Relaxed structures from a DFT study of HN(CH3)2 adsorbed on Si-terminated C54-TiSi2(111)

They can include metastable forms and reference structures, such as a clean host or a free molecule. Learned potentials proposed many of the starting structures, and made any amorphous part.

A slab (C2H7NSi48Ti24), relaxed in rev-vdW-DF2 with the first 30 atoms held:
82
Lattice="11.8869 0 0 -3.2621 11.4608 0 0 0 25" pbc="T T F"
Si 0.07 2.651 6
Si 6.014 2.651 6
Si 2.945 6.471 6
Si 8.889 6.471 6
Si -0.123 10.292 6
Si 5.82 10.292 6
Si 3.042 1.896 6.934
Si 8.986 1.896 6.934
Si -0.026 5.716 6.934
Si 5.917 5.716 6.934
Si 2.849 9.536 6.934
Si 8.792 9.536 6.934
Ti 5.072 0.384 7.256
Ti 11.016 0.384 7.256
Ti 2.004 4.204 7.256
Ti 7.947 4.204 7.256
Ti -1.065 8.024 7.256
Ti 4.879 8.024 7.256
Ti -0.968 3.448 8.19
Ti 4.975 3.448 8.19
Ti 1.907 7.269 8.19
Ti 7.85 7.269 8.19
Ti -1.162 11.089 8.19
Ti 4.782 11.089 8.19
Si 1.062 1.936 8.512
Si 7.005 1.936 8.512
Si 3.937 5.757 8.512
Si 9.88 5.757 8.512
Si 0.868 9.577 8.512
Si 6.812 9.577 8.512
Si 4 1.203 9.454
Si 9.947 1.211 9.46
Si 0.933 5.027 9.462
Si 6.87 5.029 9.454
Si -2.138 8.847 9.461
Si 3.807 8.851 9.458
Si 8.859 3.449 9.735
Si 2.925 3.451 9.728
Si -0.146 7.269 9.738
Si 5.797 7.276 9.73
Si 2.729 11.09 9.725
Si 8.675 11.09 9.739
Si -0.039 2.697 10.541
Si 2.829 6.527 10.54
Si 8.771 6.52 10.542
Si -0.244 10.341 10.543
Si 5.707 10.347 10.549
Si 5.868 2.718 10.56
Ti 2.009 1.19 11.142
Ti 7.928 1.188 11.116
Ti -1.071 4.996 11.13
Ti 4.862 5.016 11.096
Ti 1.8 8.82 11.126
Ti 7.745 8.822 11.129
Ti 4.94 0.438 11.878
Ti 10.874 0.447 11.902
Ti 1.899 4.247 11.907
Ti 7.767 4.237 11.905
Ti -1.207 8.079 11.907
Ti 4.739 8.088 11.901
Si 9.753 2.748 12.257
Si 3.947 2.761 12.289
Si 0.754 6.553 12.254
Si 6.688 6.563 12.254
Si -2.319 10.391 12.268
Si 3.624 10.385 12.252
Si 0.207 2.611 12.901
Si 3.093 6.417 12.9
Si 9.022 6.392 12.899
Si 0.022 10.242 12.902
Si 5.966 10.232 12.915
Si 6.29 2.44 13.015
H 7.467 1.016 14.66
N 6.809 1.771 14.911
H 5.224 0.381 15.044
H 8.378 3.168 15.106
C 5.668 1.185 15.649
C 7.524 2.804 15.693
H 4.911 1.966 15.807
H 6.839 3.643 15.877
H 5.997 0.785 16.62
H 7.874 2.394 16.652

A slab (C2H7NSi48Ti24), relaxed in rev-vdW-DF2 with the first 30 atoms held:
82
Lattice="11.8869 0 0 -3.2621 11.4608 0 0 0 25" pbc="T T F"
Si 0.07 2.651 6
Si 6.014 2.651 6
Si 2.945 6.471 6
Si 8.889 6.471 6
Si -0.123 10.292 6
Si 5.82 10.292 6
Si 3.042 1.896 6.934
Si 8.986 1.896 6.934
Si -0.026 5.716 6.934
Si 5.917 5.716 6.934
Si 2.849 9.536 6.934
Si 8.792 9.536 6.934
Ti 5.072 0.384 7.256
Ti 11.016 0.384 7.256
Ti 2.004 4.204 7.256
Ti 7.947 4.204 7.256
Ti -1.065 8.024 7.256
Ti 4.879 8.024 7.256
Ti -0.968 3.448 8.19
Ti 4.975 3.448 8.19
Ti 1.907 7.269 8.19
Ti 7.85 7.269 8.19
Ti -1.162 11.089 8.19
Ti 4.782 11.089 8.19
Si 1.062 1.936 8.512
Si 7.005 1.936 8.512
Si 3.937 5.757 8.512
Si 9.88 5.757 8.512
Si 0.868 9.577 8.512
Si 6.812 9.577 8.512
Si 3.999 1.204 9.452
Si 9.944 1.212 9.463
Si 0.932 5.029 9.46
Si 6.87 5.029 9.456
Si -2.138 8.848 9.461
Si 3.809 8.851 9.46
Si 2.923 3.451 9.724
Si 8.86 3.451 9.736
Si -0.145 7.272 9.739
Si 5.798 7.275 9.732
Si 2.729 11.089 9.728
Si 8.675 11.09 9.737
Si -0.043 2.698 10.543
Si 5.868 2.713 10.548
Si 2.832 6.523 10.542
Si 8.773 6.523 10.544
Si 5.703 10.35 10.545
Si -0.242 10.339 10.551
Ti 2.006 1.189 11.133
Ti 7.924 1.19 11.134
Ti -1.069 4.999 11.129
Ti 4.868 5.008 11.108
Ti 1.803 8.818 11.127
Ti 7.745 8.824 11.128
Ti 4.94 0.442 11.878
Ti 10.879 0.447 11.9
Ti 1.892 4.249 11.904
Ti 7.771 4.237 11.908
Ti -1.206 8.082 11.908
Ti 4.74 8.088 11.902
Si 3.923 2.754 12.275
Si 9.761 2.752 12.255
Si 0.753 6.555 12.257
Si 6.691 6.565 12.256
Si -2.311 10.393 12.265
Si 3.62 10.387 12.272
Si 0.214 2.606 12.903
Si 3.09 6.418 12.903
Si 9.026 6.39 12.902
Si 5.969 10.231 12.905
Si 0.032 10.251 12.915
Si 6.243 2.482 13.007
H 8.251 1.07 14.861
H 5.882 1.061 15.03
N 6.349 1.979 15.011
H 8.263 2.786 15.353
H 4.543 2.985 15.447
C 7.745 1.825 15.479
H 6.03 3.939 15.704
C 5.575 2.946 15.82
H 7.768 1.524 16.537
H 5.579 2.658 16.882

A slab (C2H7NSi48Ti24), relaxed in rev-vdW-DF2 with the first 30 atoms held:
82
Lattice="11.8869 0 0 -3.2621 11.4608 0 0 0 25" pbc="T T F"
Si 0.07 2.651 6
Si 6.014 2.651 6
Si 2.945 6.471 6
Si 8.889 6.471 6
Si -0.123 10.292 6
Si 5.82 10.292 6
Si 3.042 1.896 6.934
Si 8.986 1.896 6.934
Si -0.026 5.716 6.934
Si 5.917 5.716 6.934
Si 2.849 9.536 6.934
Si 8.792 9.536 6.934
Ti 5.072 0.384 7.256
Ti 11.016 0.384 7.256
Ti 2.004 4.204 7.256
Ti 7.947 4.204 7.256
Ti -1.065 8.024 7.256
Ti 4.879 8.024 7.256
Ti -0.968 3.448 8.19
Ti 4.975 3.448 8.19
Ti 1.907 7.269 8.19
Ti 7.85 7.269 8.19
Ti -1.162 11.089 8.19
Ti 4.782 11.089 8.19
Si 1.062 1.936 8.512
Si 7.005 1.936 8.512
Si 3.937 5.757 8.512
Si 9.88 5.757 8.512
Si 0.868 9.577 8.512
Si 6.812 9.577 8.512
Si 3.995 1.21 9.452
Si 9.93 1.22 9.459
Si 0.925 5.033 9.455
Si 6.851 5.045 9.455
Si -2.14 8.849 9.456
Si 3.801 8.852 9.455
Si 2.92 3.458 9.738
Si -0.144 7.273 9.725
Si 5.791 7.283 9.737
Si 2.722 11.085 9.724
Si 8.664 11.091 9.731
Si 8.835 3.48 9.753
Si -0.027 2.72 10.548
Si 5.891 2.709 10.497
Si 2.83 6.518 10.542
Si 8.766 6.513 10.518
Si -0.245 10.334 10.54
Si 5.694 10.337 10.546
Ti 1.988 1.171 11.109
Ti 7.921 1.18 11.125
Ti -1.075 5.019 11.135
Ti 4.865 4.992 11.147
Ti 1.798 8.821 11.116
Ti 7.741 8.822 11.129
Ti 4.906 0.432 11.879
Ti 10.882 0.432 11.901
Ti 1.841 4.272 11.899
Ti -1.174 8.119 11.875
Ti 4.718 8.092 11.898
Si 9.811 2.733 12.125
Ti 7.823 4.249 12.108
Si 6.671 6.586 12.24
Si 3.749 2.729 12.272
Si 0.737 6.576 12.271
Si -2.322 10.386 12.256
Si 3.609 10.391 12.257
Si 6.061 2.561 12.817
Si 8.992 6.587 12.848
Si 0.241 2.557 12.915
Si 3.068 6.427 12.904
Si 0.015 10.249 12.906
Si 5.948 10.253 12.906
N 8.105 4.079 14.569
H 8.967 4.636 14.627
H 9.237 2.285 14.73
H 6.945 5.815 14.963
H 7.509 2.123 15.123
C 8.387 2.779 15.219
H 6.099 4.267 15.204
C 7.059 4.789 15.337
H 8.61 2.916 16.291
H 7.306 4.818 16.413

A slab (C2H7NSi48Ti24), relaxed in rev-vdW-DF2 with the first 30 atoms held:
82
Lattice="11.8869 0 0 -3.2621 11.4608 0 0 0 25" pbc="T T F"
Si 0.07 2.651 6
Si 6.014 2.651 6
Si 2.945 6.471 6
Si 8.889 6.471 6
Si -0.123 10.292 6
Si 5.82 10.292 6
Si 3.042 1.896 6.934
Si 8.986 1.896 6.934
Si -0.026 5.716 6.934
Si 5.917 5.716 6.934
Si 2.849 9.536 6.934
Si 8.792 9.536 6.934
Ti 5.072 0.384 7.256
Ti 11.016 0.384 7.256
Ti 2.004 4.204 7.256
Ti 7.947 4.204 7.256
Ti -1.065 8.024 7.256
Ti 4.879 8.024 7.256
Ti -0.968 3.448 8.19
Ti 4.975 3.448 8.19
Ti 1.907 7.269 8.19
Ti 7.85 7.269 8.19
Ti -1.162 11.089 8.19
Ti 4.782 11.089 8.19
Si 1.062 1.936 8.512
Si 7.005 1.936 8.512
Si 3.937 5.757 8.512
Si 9.88 5.757 8.512
Si 0.868 9.577 8.512
Si 6.812 9.577 8.512
Si 4.001 1.209 9.46
Si 9.938 1.21 9.456
Si 0.931 5.028 9.461
Si 6.877 5.031 9.46
Si 3.805 8.844 9.452
Si -2.137 8.853 9.464
Si 2.924 3.452 9.739
Si 8.867 3.455 9.733
Si -0.143 7.27 9.738
Si 5.797 7.269 9.729
Si 2.729 11.092 9.724
Si 8.667 11.092 9.735
Si -0.045 2.704 10.544
Si 5.902 2.703 10.542
Si 8.771 6.531 10.546
Si -0.236 10.339 10.543
Si 5.674 10.353 10.546
Si 2.827 6.519 10.551
Ti 2 1.179 11.128
Ti 7.938 1.188 11.11
Ti -1.073 5.005 11.128
Ti 4.872 4.998 11.128
Ti 1.812 8.83 11.133
Ti 7.73 8.832 11.136
Ti 4.96 0.43 11.904
Ti 10.842 0.419 11.906
Ti 1.863 4.263 11.908
Ti 7.809 4.268 11.902
Ti -1.201 8.088 11.9
Ti 4.747 8.084 11.88
Si 3.821 2.736 12.257
Si 9.76 2.745 12.257
Si 0.757 6.573 12.265
Si 6.689 6.568 12.272
Si -2.319 10.394 12.255
Si 3.726 10.395 12.276
Si 0.208 2.571 12.901
Si 6.158 2.599 12.903
Si 3.1 6.432 12.915
Si 9.038 6.412 12.905
Si 0.02 10.247 12.903
Si 6.047 10.13 13.003
H 8.023 8.704 14.875
N 6.152 9.677 15.019
H 5.653 8.779 15.072
H 8.094 10.429 15.324
H 4.389 10.763 15.44
C 7.547 9.489 15.478
H 9.175 0.208 15.651
C 5.423 10.698 15.805
H 7.57 9.213 16.544
H 5.429 10.444 16.875

A slab (C2H7NSi48Ti24), relaxed in rev-vdW-DF2 with the first 30 atoms held:
82
Lattice="11.8869 0 0 -3.2621 11.4608 0 0 0 25" pbc="T T F"
Si 0.07 2.651 6
Si 6.014 2.651 6
Si 2.945 6.471 6
Si 8.889 6.471 6
Si -0.123 10.292 6
Si 5.82 10.292 6
Si 3.042 1.896 6.934
Si 8.986 1.896 6.934
Si -0.026 5.716 6.934
Si 5.917 5.716 6.934
Si 2.849 9.536 6.934
Si 8.792 9.536 6.934
Ti 5.072 0.384 7.256
Ti 11.016 0.384 7.256
Ti 2.004 4.204 7.256
Ti 7.947 4.204 7.256
Ti -1.065 8.024 7.256
Ti 4.879 8.024 7.256
Ti -0.968 3.448 8.19
Ti 4.975 3.448 8.19
Ti 1.907 7.269 8.19
Ti 7.85 7.269 8.19
Ti -1.162 11.089 8.19
Ti 4.782 11.089 8.19
Si 1.062 1.936 8.512
Si 7.005 1.936 8.512
Si 3.937 5.757 8.512
Si 9.88 5.757 8.512
Si 0.868 9.577 8.512
Si 6.812 9.577 8.512
Si -2.149 8.856 9.446
Si 3.998 1.21 9.459
Si 9.937 1.214 9.456
Si 0.927 5.032 9.474
Si 6.868 5.031 9.458
Si 3.795 8.848 9.467
Si 2.922 3.45 9.737
Si 8.864 3.457 9.739
Si -0.149 7.275 9.739
Si 5.799 7.275 9.732
Si 2.727 11.096 9.744
Si 8.668 11.096 9.734
Si -0.053 2.712 10.539
Si 5.896 2.704 10.541
Si 2.829 6.508 10.488
Si 8.77 6.52 10.541
Si -0.241 10.333 10.537
Si 5.701 10.345 10.538
Ti 1.99 1.179 11.12
Ti 7.938 1.188 11.135
Ti 4.864 5.002 11.134
Ti 7.74 8.825 11.117
Ti -1.063 5.029 11.156
Ti 1.782 8.79 11.18
Ti 4.919 0.449 11.904
Ti 10.86 0.459 11.895
Ti 1.854 4.279 11.896
Ti 7.8 4.278 11.903
Ti -1.239 8.108 11.852
Ti 4.75 8.109 11.887
Si 3.795 2.748 12.26
Si 9.756 2.766 12.268
Si 6.681 6.578 12.258
Si -2.354 10.397 12.263
Si 3.599 10.389 12.268
Si 0.649 6.537 12.609
Si 3.051 6.456 12.806
Si 0.217 2.589 12.889
Si 6.134 2.614 12.9
Si 9.013 6.454 12.902
Si -0.02 10.263 12.895
Si 5.946 10.26 12.898
H -0.642 7.243 14.585
N 0.254 6.728 14.654
H -0.808 4.906 14.779
H 1.381 8.503 14.885
H 0.895 4.83 15.309
C -0.019 5.438 15.327
C 1.211 7.558 15.418
H 2.164 7.019 15.5
H -0.337 5.608 16.368
H 0.818 7.761 16.426
